Relaxed point defects in ZrSnO3 (P21/c)

Each is one defect in a periodic cell, named by the atoms that it adds and removes. Nearby atoms may have rearranged, and its site needn't be the most stable one. Unless it was free, the lattice is the bulk crystal's, which may come from another functional.

N in place of one O atom (NO47Sn16Zr16, charge +3, atomic moments summing to 1.5 μB), loosely relaxed in r2SCAN+rVV10:
80
Lattice="1.2395 9.7544 -5.708 -1.2395 9.7544 5.708 9.8791 0 5.6857" pbc="T T T"
O 1.562 8.819 -4.836
Zr 2.129 7.34 -3.478
O 3.696 11.747 -2.21
O 2.701 5.838 -2.113
O 0.987 8.319 -1.979
O 1.044 13.055 -1.975
Sn 4.904 9.494 -1.792
Zr 1.488 4.961 -0.712
Zr 1.48 14.615 -0.579
O 3.414 8.956 -0.445
Zr 1.391 9.605 -0.384
O 3.344 3.961 -0.268
O 3.416 13.79 -0.157
O 7.703 10.694 0.311
Zr 9.558 9.704 0.53
O 2.001 6.463 0.68
O 2.011 11.254 0.709
O 1.997 16.163 0.724
O 1.998 1.476 0.773
Sn 3.913 2.313 0.81
O 0.361 4.002 0.86
Sn 3.896 7.382 0.934
O 0.242 8.766 0.946
O 0.34 13.689 0.877
Sn 3.902 12.162 1.032
Sn 3.894 17.059 0.958
Sn 6.548 4.878 1.834
Sn 6.556 9.789 1.854
Sn 6.578 14.567 1.867
Zr 0.704 2.481 2.038
O 10.152 6.388 1.975
O 8.431 8.812 2.044
O 10.144 11.2 1.97
O 8.502 13.67 2.073
Zr 0.864 12.174 2.248
Zr 0.884 7.21 2.289
O 2.724 8.296 2.441
O 2.803 18.036 2.513
O 2.759 13.065 2.584
N 2.976 3.017 2.82
O 7.094 6.381 3.144
O 7.065 1.496 3.154
O 7.116 11.256 3.192
O 7.075 16.099 3.153
Zr 8.963 7.365 3.417
Zr 8.983 12.206 3.501
O 1.489 5.74 3.605
O 1.398 10.693 3.622
O -0.279 8.195 3.743
O -0.294 13.149 3.712
Sn 3.277 9.728 3.827
Sn 3.311 14.581 3.872
Sn 3.342 4.877 4.076
Sn 5.927 7.278 4.642
Sn 5.946 2.419 4.692
Sn 5.933 12.196 4.68
Sn 5.937 16.99 4.659
O 9.497 5.849 4.792
O 9.546 10.645 4.83
O 9.509 15.534 4.792
O 7.813 3.382 4.917
O 7.768 8.271 4.902
O 7.777 17.987 4.889
O 7.831 13.115 4.951
Zr 0.234 9.714 5.064
O 2.145 8.811 5.355
O 6.421 5.798 6.009
O 6.389 10.681 6.019
O 6.453 15.559 6.009
Zr 8.293 4.922 6.235
Zr 8.249 9.782 6.277
Zr 8.354 14.634 6.321
Sn 5.299 9.735 7.568
O 8.871 11.249 7.65
O 8.896 6.342 7.663
O 7.182 8.794 7.77
O 7.183 13.689 7.767
Zr 7.732 7.286 9.124
Zr 7.723 12.198 9.129
O 8.268 10.694 10.514

N in place of one O atom (NO47Sn16Zr16, charge +2, atomic moments summing to 0.8 μB), loosely relaxed in r2SCAN+rVV10:
80
Lattice="1.2395 9.7544 -5.708 -1.2395 9.7544 5.708 9.8791 0 5.6857" pbc="T T T"
O 1.646 8.872 -4.819
Zr 2.149 7.364 -3.485
Zr 2.201 12.147 -3.131
O 2.709 5.813 -2.156
O 2.746 10.59 -2.03
O 0.916 13.217 -1.984
O 0.98 8.209 -1.95
Sn 4.63 9.62 -1.7
Zr 1.604 4.899 -0.753
Zr 1.491 14.716 -0.572
Zr 1.498 9.683 -0.544
O 3.556 4.136 -0.322
O 3.376 8.715 -0.254
O 3.349 13.691 -0.32
O 7.766 10.696 0.362
N 1.828 1.921 0.56
O 1.136 3.148 0.561
Zr 9.639 9.772 0.634
O 2.054 11.232 0.72
O 1.987 6.274 0.791
O 0.335 13.694 0.839
O 2.069 16.192 0.75
O 0.315 8.786 0.888
Sn 3.934 2.636 1.007
Sn 3.924 12.192 0.99
Sn 3.944 17.187 0.993
Sn 3.883 7.225 1.078
Sn 6.588 9.747 1.843
Sn 6.555 4.857 1.856
Sn 6.465 14.642 1.932
O 10.171 6.357 1.975
O 10.232 11.279 2.002
O 8.409 13.711 1.989
O 8.484 8.79 2.115
Zr 0.85 7.251 2.233
Zr 0.874 12.171 2.17
O 2.766 13.093 2.528
O 2.724 8.182 2.578
O 2.819 17.982 2.59
O 2.865 3.356 2.663
O 7.097 1.547 3.173
O 7.118 6.29 3.236
O 7.087 11.266 3.154
O 7.056 16.151 3.199
Zr 9.011 7.287 3.445
Zr 8.96 12.212 3.399
O 1.378 10.654 3.51
O 1.409 5.798 3.615
O -0.258 13.169 3.625
O -0.298 8.243 3.721
Sn 3.385 14.654 3.731
Sn 3.265 9.767 3.808
Sn 3.316 4.913 3.951
Sn 5.896 7.401 4.583
Sn 5.977 2.428 4.748
Sn 5.942 12.185 4.682
O 9.532 10.686 4.793
O 9.5 15.613 4.835
Sn 5.942 17.077 4.755
O 9.566 5.726 4.901
O 7.822 13.157 4.885
O 7.88 3.421 4.957
O 7.835 8.174 4.957
Zr 0.224 9.776 4.984
O 7.836 18.022 4.965
O 2.122 9.007 5.474
O 6.263 5.891 6.006
O 6.455 10.667 5.983
O 6.436 15.553 6.05
Zr 8.061 5.078 6.186
Zr 8.34 9.756 6.268
Zr 8.355 14.623 6.286
Sn 5.323 9.808 7.564
O 8.871 11.244 7.646
O 8.856 6.313 7.664
O 7.179 8.817 7.772
O 7.178 13.674 7.755
Zr 7.751 12.223 9.144
Zr 7.694 7.344 9.162
O 8.246 10.695 10.506

N in place of one O atom (NO95Sn32Zr32, charge -1), loosely relaxed in r2SCAN+rVV10:
160
Lattice="8.6396 0 11.3938 11.1186 9.7544 -0.0223 -11.1186 9.7544 0.0223" pbc="T T T"
O -3.397 5.803 0.321
O -3.397 10.686 0.318
O 7.712 10.674 0.292
O -3.395 15.559 0.322
Zr -1.498 4.865 0.605
Zr -1.511 9.742 0.612
Zr 9.62 9.767 0.604
Zr -1.509 14.621 0.61
O 2.044 1.471 0.753
O 2.037 6.384 0.77
O 2.041 11.246 0.78
O 2.04 16.118 0.784
O 0.344 3.933 0.872
O 0.351 8.821 0.893
O 0.354 13.69 0.89
O 0.351 18.56 0.882
Sn -7.197 7.325 1.025
Sn 3.922 7.321 1.004
Sn 3.921 12.203 1.007
Sn -7.166 12.223 1.065
Sn 6.575 4.886 1.833
Sn -4.556 9.783 1.847
Sn 6.58 9.764 1.837
Sn 6.589 14.637 1.835
O -0.971 6.382 1.972
O 10.141 11.25 1.951
O -0.973 11.255 1.977
O -0.971 16.127 1.977
O -2.652 3.937 2.084
O -2.668 8.814 2.085
O 8.454 8.798 2.058
O -2.657 13.685 2.087
Zr 1.015 2.472 2.273
Zr 0.897 7.3 2.267
Zr 0.887 12.181 2.257
Zr 0.888 17.068 2.257
O 2.785 8.254 2.531
O 2.78 13.117 2.543
O 2.785 17.993 2.542
N 2.853 3.343 2.58
O 7.115 11.265 3.147
O -4.02 6.389 3.175
O 7.093 6.385 3.155
O -4.025 11.272 3.178
Zr 8.981 7.319 3.438
Zr 9.033 12.193 3.418
Zr -2.128 7.324 3.459
Zr -2.133 12.2 3.463
O 12.514 10.646 3.6
O 1.423 10.699 3.633
O 1.42 15.575 3.631
O -0.248 3.379 3.748
O 1.424 5.855 3.651
O 10.844 8.236 3.729
O -0.274 8.264 3.736
O -0.268 13.129 3.742
Sn 3.348 4.849 3.855
Sn 3.307 9.739 3.863
Sn -7.825 9.761 3.878
Sn 3.299 14.621 3.857
Sn 5.953 2.431 4.701
Sn 5.937 7.291 4.688
Sn 5.99 12.189 4.679
Sn 5.963 17.06 4.693
O -1.589 5.824 4.83
O 9.525 5.81 4.806
O -1.592 10.693 4.83
O 9.529 10.687 4.812
O -3.277 8.264 4.939
O 7.836 8.255 4.916
O -3.274 13.139 4.941
O 7.86 13.139 4.912
Zr 0.292 4.887 5.099
Zr 0.27 9.76 5.109
Zr 11.387 9.755 5.089
Zr 0.268 14.642 5.108
O 2.159 8.825 5.392
O 13.279 8.821 5.377
O 2.158 13.704 5.389
O 2.162 3.993 5.457
O 6.488 5.809 6.016
O -4.633 10.676 6.033
O 6.489 10.683 6.004
O 6.49 15.557 6.007
Zr 8.371 4.868 6.295
Zr -2.746 9.746 6.318
Zr 8.372 9.737 6.29
Zr 8.385 14.619 6.287
O 0.793 6.383 6.492
O 11.922 6.367 6.463
O 0.802 11.248 6.478
O 11.922 11.243 6.467
O -0.885 8.82 6.598
O 10.228 8.807 6.579
O -0.884 13.694 6.594
O 10.241 13.697 6.582
Sn 2.683 2.46 6.714
Sn 2.68 7.315 6.708
Sn 2.683 12.201 6.703
Sn 2.685 17.082 6.713
Sn 5.338 4.89 7.538
Sn 5.347 9.764 7.537
Sn 16.459 9.767 7.52
Sn 5.35 14.64 7.539
O 8.909 6.377 7.661
O 8.907 11.25 7.663
O -2.212 11.259 7.68
O 8.908 16.132 7.663
O 7.22 3.93 7.77
O -3.899 8.808 7.792
O 7.223 8.804 7.773
O 7.228 13.683 7.77
Zr 10.769 7.302 7.945
Zr 10.767 12.182 7.937
Zr -0.347 7.311 7.968
Zr -0.347 12.183 7.964
O 12.661 8.241 8.228
O 1.544 13.119 8.234
O 1.545 8.244 8.25
O 12.66 13.1 8.251
O 5.856 1.515 8.858
O 5.86 6.387 8.863
O 5.867 11.263 8.857
O 5.862 16.143 8.86
Zr 7.752 12.198 9.149
Zr 7.752 2.447 9.151
Zr 7.754 7.315 9.153
Zr 7.754 17.083 9.153
O 11.297 5.822 9.311
O 0.177 10.689 9.321
O 11.294 10.695 9.321
O 11.3 15.573 9.322
O 9.613 3.375 9.422
O -1.509 8.251 9.45
O 9.612 8.252 9.429
O 9.614 13.127 9.432
Sn 13.176 9.745 9.544
Sn 2.06 4.86 9.572
Sn 2.059 9.75 9.574
Sn 2.064 14.625 9.554
Sn 4.719 7.302 10.399
Sn 15.846 7.31 10.378
Sn 4.713 12.183 10.389
Sn 15.832 12.178 10.375
O 8.282 0.931 10.503
O 8.295 5.811 10.511
O 8.287 10.69 10.519
O 8.286 15.566 10.516
O 6.591 3.385 10.619
O 6.6 8.259 10.626
O 6.602 13.138 10.625
O 6.603 18.018 10.626
Zr 10.17 4.866 10.815
Zr -0.966 9.769 10.821
Zr 10.146 9.757 10.801
Zr 10.147 14.64 10.797
O 12.057 3.954 11.047
O 0.917 8.807 11.089
O 12.04 8.827 11.08
O 12.036 13.705 11.088
